Relaxed structures: I-4 ZnIn2Se4(100) on I-42m Cu2CdSnS4(001)

1 cell of ZnIn2Se4(100) on 2 of Cu2CdSnS4(001), with [010] along [100]; the film is strained by −2.5% and −3.7% in the plane and +3.6% along its normal. The learned potential PET-MAD placed the film on the substrate, for up to three pairs of terminations. DFT then relaxed up to 6 Å on each side of the interface, with the rest of the substrate held and the rest of the film rigid, and the same atoms of each slab alone.

The interface (10 Cd, 20 Cu, 16 In, 40 S, 32 Se, 10 Sn and 8 Zn atoms), relaxed in r2SCAN+rVV10:
136
Lattice="5.559 0 0 0 11.1179 0 0 0 64.8" pbc="T T F"
Cu 0.001 2.786 6.749
Cu 0.001 8.345 6.749
S 4.006 1.345 6.828
S 1.565 4.215 6.828
S 4.006 6.905 6.828
S 1.565 9.774 6.828
Cd 0.002 -0.001 8.334
Cd 0.002 5.559 8.334
Sn 2.784 2.78 8.363
Sn 2.784 8.339 8.363
S 1.438 1.434 9.89
S 4.131 4.121 9.89
S 1.438 6.993 9.89
S 4.131 9.68 9.89
Cu 0.003 2.775 11.065
Cu 2.784 5.553 11.062
Cu 0.003 8.334 11.065
Cu 2.784 11.112 11.062
S 4.217 1.342 12.262
S 1.342 4.217 12.262
S 4.217 6.901 12.262
S 1.342 9.776 12.262
Sn 0 0 13.782
Cd 2.78 2.78 13.782
Sn 0 5.559 13.782
Cd 2.78 8.338 13.782
S 1.342 1.342 15.301
S 4.217 4.217 15.301
S 1.342 6.901 15.301
S 4.217 9.776 15.301
Cu 2.78 0 16.496
Cu 0 2.78 16.496
Cu 2.78 5.559 16.496
Cu 0 8.338 16.496
S 4.122 1.437 17.69
S 1.437 4.122 17.69
S 4.122 6.996 17.69
S 1.437 9.681 17.69
Cd 0 0 19.21
Sn 2.78 2.78 19.21
Cd 0 5.559 19.21
Sn 2.78 8.338 19.21
S 1.437 1.437 20.73
S 4.122 4.122 20.73
S 1.437 6.996 20.73
S 4.122 9.681 20.73
Cu 2.78 0 21.924
Cu 0 2.78 21.924
Cu 2.78 5.559 21.924
Cu 0 8.338 21.924
S 4.217 1.342 23.119
S 1.342 4.217 23.119
S 4.217 6.901 23.119
S 1.342 9.776 23.119
Sn 0 0 24.638
Cd 2.78 2.78 24.638
Sn 0 5.559 24.638
Cd 2.78 8.338 24.638
S 1.342 1.342 26.158
S 4.217 4.217 26.158
S 1.342 6.901 26.158
S 4.217 9.776 26.158
Cu 0 2.78 27.349
Cu 2.785 5.566 27.349
Cu 2.776 11.113 27.349
Cu 5.555 8.336 27.357
S 4.133 1.425 28.526
S 1.429 4.134 28.526
S 1.435 9.677 28.543
S 4.119 7 28.552
Sn 2.778 2.776 30.023
Cd 0.005 5.584 30.081
Sn 2.776 8.345 30.082
Cd 0.003 11.093 30.083
S 1.572 1.355 31.593
S 3.996 4.199 31.588
S 1.483 6.966 31.59
S 4.054 9.738 31.579
Cu 0.004 2.776 31.681
Cu 5.535 8.351 32.557
Se 4.137 6.749 33.837
Se 1.264 9.969 33.929
In 2.771 8.425 35.224
In 5.275 5.922 35.913
Zn 0.273 10.727 35.894
Se 1.504 1.439 36.883
Se 3.952 3.996 36.994
Se 1.508 7.095 37.225
Se 4.279 9.476 37.156
In 0.013 2.723 38.57
Zn 2.79 5.509 38.571
In 2.789 11.036 38.571
Se 4.287 6.979 39.852
Se 1.161 9.587 39.977
Se 1.617 4.038 40.111
Se 4.08 1.419 40.234
In 0.007 5.481 41.525
In 2.788 8.286 41.522
Zn 0.007 11.087 41.524
Se 1.497 1.418 42.811
Se 3.954 4.036 42.935
Se 4.397 9.597 43.068
Se 1.3 6.978 43.19
In 0.009 2.727 44.478
Zn 2.787 5.528 44.481
In 2.786 11.04 44.481
Se 4.276 6.977 45.767
Se 1.175 9.595 45.892
Se 1.617 4.038 46.024
Se 4.08 1.419 46.146
In 0.007 5.481 47.438
In 2.788 8.286 47.434
Zn 0.007 11.087 47.437
Se 1.497 1.418 48.723
Se 3.954 4.036 48.848
Se 4.397 9.597 48.98
Se 1.3 6.978 49.102
In 0.009 2.727 50.391
Zn 2.787 5.528 50.393
In 2.786 11.04 50.394
Se 4.276 6.977 51.679
Se 1.175 9.595 51.804
Se 1.617 4.038 51.936
Se 4.08 1.419 52.059
In 2.781 8.282 53.335
Zn 0.027 11.079 53.346
In 5.542 5.468 53.355
Se 1.306 1.548 54.693
Se 4.05 3.946 54.801
Se 4.402 9.564 54.901
Se 1.286 7.007 55.01
In 3.134 0.397 55.978
Zn 2.452 5.177 56.065
In 0.022 2.87 56.705
Se 1.532 4.369 58.02
Se 4.241 1.152 58.061

The strained slab of I-4 ZnIn2Se4(100) alone (16 In, 32 Se and 8 Zn atoms), relaxed in r2SCAN+rVV10:
56
Lattice="5.559 0 0 0 11.1179 0 0 0 38.4" pbc="T T F"
Se 4.111 6.705 7.091
Se 1.259 9.938 7.131
In 2.768 8.427 8.422
Zn 0.332 10.702 9.104
In 5.221 5.966 9.179
Se 1.505 1.433 10.141
Se 3.951 4.007 10.252
Se 4.287 9.478 10.363
Se 1.495 7.107 10.456
In 0.011 2.718 11.816
Zn 2.763 5.519 11.811
In 2.806 11.019 11.805
Se 4.279 6.978 13.095
Se 1.163 9.588 13.218
Se 1.613 4.036 13.353
Se 4.075 1.417 13.475
In 0.002 5.479 14.767
In 2.784 8.284 14.763
Zn 0.003 11.084 14.766
Se 1.492 1.416 16.052
Se 3.949 4.034 16.177
Se 4.392 9.595 16.309
Se 1.296 6.976 16.431
In 0.004 2.725 17.72
Zn 2.782 5.525 17.722
In 2.781 11.038 17.723
Se 4.271 6.975 19.008
Se 1.17 9.593 19.133
Se 1.613 4.036 19.265
Se 4.075 1.417 19.388
In 0.002 5.479 20.679
In 2.784 8.284 20.676
Zn 0.003 11.084 20.678
Se 1.492 1.416 21.964
Se 3.949 4.034 22.089
Se 4.392 9.595 22.221
Se 1.296 6.976 22.344
In 0.004 2.725 23.632
Zn 2.782 5.525 23.634
In 2.781 11.038 23.635
Se 4.271 6.975 24.92
Se 1.17 9.593 25.045
Se 1.613 4.036 25.177
Se 4.075 1.417 25.3
In 5.538 5.466 26.596
In 2.776 8.28 26.576
Zn 0.023 11.076 26.588
Se 1.302 1.546 27.934
Se 4.045 3.944 28.042
Se 4.398 9.562 28.142
Se 1.282 7.005 28.251
In 3.13 0.394 29.219
Zn 2.447 5.174 29.306
In 0.017 2.868 29.946
Se 4.236 1.15 31.302
Se 1.527 4.367 31.261
